Relaxed point defects in In2Cu2ZnS5 (C2221)

Each is one defect in a periodic cell, named by the atoms that it adds and removes. Nearby atoms may have rearranged, and its site needn't be the most stable one. Unless it was free, the lattice is the bulk crystal's, which may come from another functional.

In in place of one Cu atom (Cu15In17S40Zn8, charge +2), relaxed in r2SCAN+rVV10:
80
Lattice="-10.9526 0 0 -5.4763 0 10.9286 -2.7382 13.7745 -5.4643" pbc="T T T"
S -9.764 13.744 -5.451
S -4.259 13.771 -5.448
In -13.689 12.331 -4.098
In -8.212 12.358 -4.095
S -12.401 8.201 -2.66
S -6.925 8.204 -2.654
S -6.663 13.747 -2.738
S -12.166 13.77 -2.747
S -9.577 10.971 -2.576
S -4.104 10.976 -2.562
In -8.215 4.23 -1.368
Zn -10.955 6.907 -1.372
Zn -5.484 6.905 -1.365
Cu -13.683 9.583 -1.369
Cu -8.207 9.588 -1.366
Cu -10.985 12.338 -1.423
Cu -5.464 12.361 -1.355
In -2.804 4.281 -1.278
S -12.308 10.975 -0.168
S -6.829 10.967 -0.166
S -9.5 8.206 -0.087
S -4.014 8.194 -0.083
S -9.628 13.677 -0.103
S -12.223 5.596 0.094
S -6.754 5.581 0.081
S -9.557 2.82 0.176
S -4.096 2.775 0.184
Zn -8.218 6.894 1.348
In -13.773 12.283 1.302
Cu -8.223 1.38 1.355
Cu -2.728 1.378 1.381
Cu -10.953 4.188 1.365
Cu -5.475 4.183 1.366
Zn -13.69 6.899 1.378
In -5.478 9.547 1.366
In -10.951 9.568 1.366
In -8.13 12.286 1.436
S -12.346 2.821 2.558
S -6.854 2.778 2.55
S -9.681 5.594 2.638
S -4.195 5.583 2.649
S -12.402 8.204 2.816
S -6.938 8.188 2.811
S -12.277 13.675 2.842
S -15.076 10.961 2.901
S -9.593 10.971 2.902
In -11.04 1.337 4.001
In -5.38 1.461 4.019
In -8.147 4.283 4.012
In -13.688 4.232 4.1
Zn -10.95 6.909 4.104
Zn -5.467 6.907 4.095
Cu -13.688 9.588 4.101
Cu -8.213 9.58 4.101
Cu -16.435 12.361 4.094
Cu -10.912 12.337 4.157
S -17.798 10.976 5.295
S -12.324 10.974 5.312
S -14.976 8.204 5.385
S -9.501 8.203 5.391
S -12.503 0.01 5.473
S -9.683 2.891 5.503
S -12.237 5.595 5.545
S -6.756 5.589 5.548
S -4.088 2.802 5.623
Cu -13.689 1.409 6.832
In -8.216 1.397 6.834
Cu -5.426 4.227 6.792
Zn -13.689 6.906 6.83
Zn -8.214 6.904 6.83
In -16.43 9.584 6.823
In -10.947 9.584 6.838
Cu -10.992 4.223 6.868
S -12.336 2.802 8.038
S -15.139 5.597 8.117
S -9.668 5.588 8.113
S -14.874 0.011 8.193
S -6.742 2.895 8.155
In -11.05 1.46 9.648
In -5.389 1.34 9.659

In in place of one Cu atom (Cu15In17S40Zn8, charge +1, atomic moments summing to 0.7 μB), relaxed in r2SCAN+rVV10:
80
Lattice="-10.9526 0 0 -5.4763 0 10.9286 -2.7382 13.7745 -5.4643" pbc="T T T"
S -4.248 13.77 -5.461
S -9.782 13.744 -5.433
In -13.688 12.336 -4.099
In -8.21 12.364 -4.093
S -6.64 13.744 -2.756
S -12.405 8.195 -2.665
S -12.178 13.768 -2.734
S -6.921 8.201 -2.646
S -9.583 10.963 -2.588
S -4.1 10.974 -2.562
In -8.225 4.224 -1.366
Zn -10.957 6.908 -1.371
Zn -5.48 6.898 -1.367
Cu -13.686 9.577 -1.369
Cu -8.209 9.594 -1.372
Cu -10.993 12.333 -1.422
Cu -5.465 12.358 -1.354
In -2.776 4.273 -1.278
S -6.817 10.948 -0.166
S -12.321 10.973 -0.168
S -9.5 8.211 -0.091
S -4.011 8.183 -0.083
S -9.604 13.638 -0.134
S -12.222 5.616 0.107
S -6.754 5.58 0.076
S -9.544 2.824 0.204
S -4.105 2.784 0.173
Zn -8.218 6.894 1.338
In -13.768 12.298 1.321
Cu -8.221 1.381 1.381
Cu -2.729 1.38 1.356
Cu -10.956 4.194 1.367
Cu -5.477 4.182 1.369
Zn -13.688 6.902 1.389
In -5.479 9.539 1.363
In -10.95 9.581 1.363
In -8.129 12.3 1.41
S -12.362 2.823 2.535
S -6.848 2.783 2.566
S -9.684 5.615 2.626
S -4.196 5.584 2.655
S -12.399 8.213 2.819
S -6.942 8.179 2.812
S -15.085 10.946 2.897
S -9.581 10.974 2.897
S -12.298 13.646 2.863
In -11.041 1.366 4.006
In -5.381 1.435 4.026
In -8.178 4.271 4.016
In -13.681 4.226 4.101
Zn -10.95 6.91 4.103
Zn -5.473 6.898 4.099
Cu -13.685 9.595 4.104
Cu -8.214 9.577 4.1
Cu -16.43 12.358 4.094
Cu -10.907 12.337 4.153
S -17.801 10.972 5.293
S -12.316 10.966 5.322
S -14.976 8.2 5.377
S -9.497 8.196 5.396
S -12.501 0.007 5.466
S -9.733 2.932 5.475
S -12.247 5.61 5.543
S -6.761 5.578 5.543
S -4.087 2.801 5.624
Cu -13.689 1.403 6.832
In -8.214 1.409 6.825
Cu -5.422 4.231 6.793
Zn -13.687 6.916 6.831
Zn -8.215 6.887 6.83
In -16.43 9.581 6.817
In -10.946 9.581 6.845
Cu -11.006 4.232 6.877
S -12.341 2.8 8.042
S -15.129 5.614 8.12
S -9.665 5.58 8.122
S -14.872 0.006 8.2
S -6.702 2.93 8.19
In -11.045 1.436 9.638
In -5.381 1.367 9.655

In in place of one Zn atom (Cu16In17S40Zn7, charge +1), relaxed in r2SCAN+rVV10:
80
Lattice="-10.9526 0 0 -5.4763 0 10.9286 -2.7382 13.7745 -5.4643" pbc="T T T"
In -13.687 12.395 -4.098
In -8.211 12.42 -4.099
S -6.927 8.188 -2.661
S -12.154 13.771 -2.729
S -6.665 13.769 -2.721
S -12.315 8.282 -2.591
S -9.552 11.004 -2.562
S -4.093 10.985 -2.572
In -8.219 4.165 -1.362
Cu -8.199 9.591 -1.367
Cu -10.94 12.384 -1.365
Cu -5.465 12.367 -1.359
In -2.698 4.11 -1.305
Zn -10.895 6.868 -1.327
Zn -5.52 6.901 -1.319
Cu -13.7 9.614 -1.328
S -12.314 11.002 -0.156
S -6.844 10.987 -0.161
S -9.487 8.215 -0.064
S -4.038 8.199 -0.081
S -15.217 13.764 0
S -12.236 5.582 0.077
S -6.78 5.558 0.092
S -9.589 2.783 0.161
S -4.114 2.759 0.182
Cu -8.223 1.38 1.357
Cu -2.723 1.377 1.374
Cu -10.952 4.179 1.362
Cu -5.474 4.172 1.364
Zn -13.698 6.888 1.354
Zn -8.212 6.889 1.369
In -10.951 9.609 1.364
In -5.475 9.61 1.365
In -13.687 12.388 1.375
In -8.211 12.388 1.358
S -12.31 2.783 2.569
S -6.831 2.761 2.551
S -4.169 5.558 2.638
S -9.665 5.581 2.651
S -17.629 13.765 2.728
S -12.416 8.212 2.787
S -6.913 8.195 2.807
S -15.054 10.984 2.89
S -9.584 10.999 2.885
In -8.249 4.111 4.036
Zn -5.431 6.904 4.047
In -10.957 1.377 4.097
In -5.464 1.384 4.1
In -13.682 4.164 4.091
Zn -11.01 6.869 4.051
Cu -13.693 9.591 4.095
Cu -8.195 9.615 4.058
Cu -16.426 12.37 4.093
Cu -10.952 12.385 4.098
S -9.586 8.282 5.317
S -17.805 10.99 5.299
S -12.345 11.007 5.29
S -14.976 8.195 5.384
S -7.002 0.004 5.461
S -6.692 5.48 5.461
S -12.244 5.573 5.536
S -9.741 13.772 5.46
S -9.583 2.775 5.624
S -4.087 2.772 5.62
Cu -13.682 1.373 6.83
Cu -8.21 1.383 6.829
Cu -10.986 4.144 6.805
Zn -13.694 6.88 6.824
In -8.214 6.879 6.828
In -16.365 9.665 6.797
Cu -5.434 4.137 6.854
In -11.014 9.663 6.86
S -12.333 2.776 8.04
S -6.839 2.775 8.036
S -15.134 5.573 8.12
S -9.417 0.004 8.197
S -9.731 5.478 8.198
In -10.954 1.385 9.558
In -5.462 1.377 9.56
S -12.492 -0.001 10.917

Cu in place of one Zn atom (Cu37In36S90Zn17, charge -1), relaxed in r2SCAN+rVV10:
180
Lattice="-8.2145 -13.7745 0 8.2145 -13.7745 0 0 0 16.3929" pbc="T T T"
S 1.211 -13.77 0.003
S 6.691 -13.781 0.003
S -1.292 -21.974 0.075
S -4.023 -8.194 0.075
S 1.443 -8.172 0.107
S 1.37 -24.759 0.157
S -1.365 -10.969 0.161
S 4.115 -10.994 0.16
In 5.515 -18 1.331
Cu 2.737 -9.581 1.342
Cu 0 -23.364 1.365
Zn -2.749 -20.66 1.362
Zn 2.749 -20.66 1.37
In -5.514 -18 1.399
In 0 -17.954 1.365
In -2.746 -15.172 1.37
In 2.747 -15.172 1.361
Cu -5.48 -12.387 1.364
Cu 0.001 -12.368 1.366
Cu 5.481 -12.388 1.368
Cu -2.736 -9.58 1.387
Cu -0.003 -6.889 1.363
In 0.001 -1.421 1.366
S -1.369 -24.759 2.575
S -4.114 -10.994 2.572
S 1.367 -10.969 2.57
S -1.444 -8.171 2.623
S 1.292 -21.974 2.656
S -6.69 -13.782 2.729
S -1.21 -13.771 2.729
S 4.264 -13.771 2.739
S 4.024 -8.195 2.655
S -1.445 -19.352 2.807
S 4.035 -19.345 2.807
S 1.258 -5.603 2.801
S -4.109 -16.566 2.886
S 1.369 -16.56 2.891
S -1.378 -2.799 2.888
In 0.001 -26.158 4.094
Zn 0.001 -20.661 4.098
Cu -2.74 -17.959 4.096
Cu 2.74 -17.961 4.092
Cu -5.475 -15.172 4.097
Cu -0.001 -15.165 4.096
Cu 5.477 -15.175 4.094
In -2.73 -12.369 4.101
In 2.725 -12.364 4.09
In -5.469 -9.593 4.098
In 5.468 -9.585 4.093
In -0.036 -9.547 4.058
Zn -2.721 -6.915 4.069
Zn 2.707 -6.857 4.08
Cu 0.011 -4.196 4.085
S -1.37 -16.562 5.304
S 4.106 -16.567 5.304
S 1.365 -2.788 5.303
S -4.024 -19.351 5.391
S 1.448 -19.349 5.389
S -1.29 -5.58 5.385
S -1.289 -21.974 5.543
S -4.266 -13.773 5.46
S 1.211 -13.774 5.463
S 6.686 -13.778 5.463
S -4.032 -8.199 5.546
S 1.446 -8.206 5.534
S 1.369 -24.762 5.621
S -1.357 -10.984 5.62
S 4.11 -10.986 5.623
Cu 0.001 -23.366 6.829
Zn -2.739 -20.661 6.829
Zn 2.739 -20.666 6.83
In -5.476 -17.956 6.82
In 0 -17.952 6.828
In 5.483 -17.964 6.822
In -2.739 -15.165 6.828
In 2.742 -15.167 6.825
Cu -5.474 -12.381 6.829
Cu 0.003 -12.38 6.828
Cu 5.477 -12.382 6.827
Cu -2.734 -9.592 6.824
Cu 2.736 -9.589 6.824
Zn 0.005 -6.894 6.82
In 0.004 -1.394 6.831
S -1.369 -24.76 8.036
S -4.104 -10.985 8.036
S 1.371 -10.985 8.037
S 1.289 -21.975 8.123
S -1.449 -8.198 8.121
S 4.027 -8.199 8.119
S -6.682 -13.772 8.2
S -1.206 -13.775 8.196
S 4.268 -13.774 8.198
S -1.445 -19.349 8.273
S 4.027 -19.349 8.273
S 1.291 -5.574 8.27
S -4.106 -16.563 8.351
S 1.373 -16.561 8.354
S -1.37 -2.789 8.353
In 0.002 -26.152 9.561
Zn 0.001 -20.659 9.563
Cu -2.738 -17.958 9.561
Cu 2.739 -17.958 9.563
Cu -5.472 -15.17 9.564
Cu 0.002 -15.169 9.564
Cu 5.477 -15.17 9.563
In -2.734 -12.38 9.561
In 2.737 -12.38 9.562
In -5.472 -9.594 9.562
In 0 -9.59 9.561
In 5.473 -9.594 9.561
Zn -2.737 -6.883 9.563
Zn 2.738 -6.882 9.562
Cu 0 -4.184 9.562
S -1.371 -16.562 10.769
S 4.107 -16.564 10.772
S 1.371 -2.789 10.769
S -4.025 -19.349 10.852
S 1.446 -19.349 10.852
S -4.265 -13.773 10.927
S 1.21 -13.775 10.929
S 6.687 -13.771 10.925
S -1.29 -5.575 10.855
S -1.289 -21.975 11.002
S -4.027 -8.199 11.005
S 1.449 -8.198 11.003
S 1.371 -24.76 11.088
S -1.369 -10.985 11.087
S 4.106 -10.986 11.088
Cu -0.001 -23.366 12.294
Zn -2.738 -20.666 12.295
Zn 2.739 -20.662 12.296
In -5.481 -17.964 12.301
In 0.001 -17.952 12.296
In 5.478 -17.955 12.303
In -2.739 -15.167 12.3
In 2.742 -15.165 12.297
Cu -5.475 -12.382 12.297
Cu -0.002 -12.38 12.295
Cu 5.476 -12.381 12.295
Cu -2.736 -9.589 12.3
Cu 2.734 -9.593 12.299
Zn -0.004 -6.894 12.305
In -0.001 -1.394 12.294
S -1.368 -24.762 13.504
S -4.108 -10.987 13.502
S 1.359 -10.985 13.504
S 1.289 -21.974 13.582
S -1.447 -8.205 13.589
S 4.033 -8.199 13.577
S 4.024 -19.35 13.732
S -1.447 -19.349 13.736
S -6.683 -13.777 13.662
S -1.208 -13.774 13.662
S 4.268 -13.773 13.663
S 1.291 -5.58 13.74
S -4.105 -16.566 13.82
S 1.372 -16.562 13.82
S -1.364 -2.787 13.82
In 0 -26.158 15.031
Zn 0 -20.661 15.027
Cu -2.74 -17.961 15.033
Cu 2.741 -17.959 15.029
Cu -5.474 -15.174 15.032
Cu 0.004 -15.165 15.03
Cu 5.478 -15.172 15.028
In -2.723 -12.364 15.035
In 2.732 -12.37 15.024
In -5.468 -9.585 15.031
In 5.469 -9.593 15.026
Zn -2.709 -6.856 15.042
Cu -0.01 -4.194 15.038
In 0.036 -9.548 15.064
Zn 2.72 -6.916 15.053
S -1.368 -16.56 16.233
S 4.11 -16.566 16.237
S 1.379 -2.799 16.235
S 1.446 -19.351 16.317
S -4.035 -19.346 16.317
S -1.259 -5.602 16.321
S -4.263 -13.771 16.386
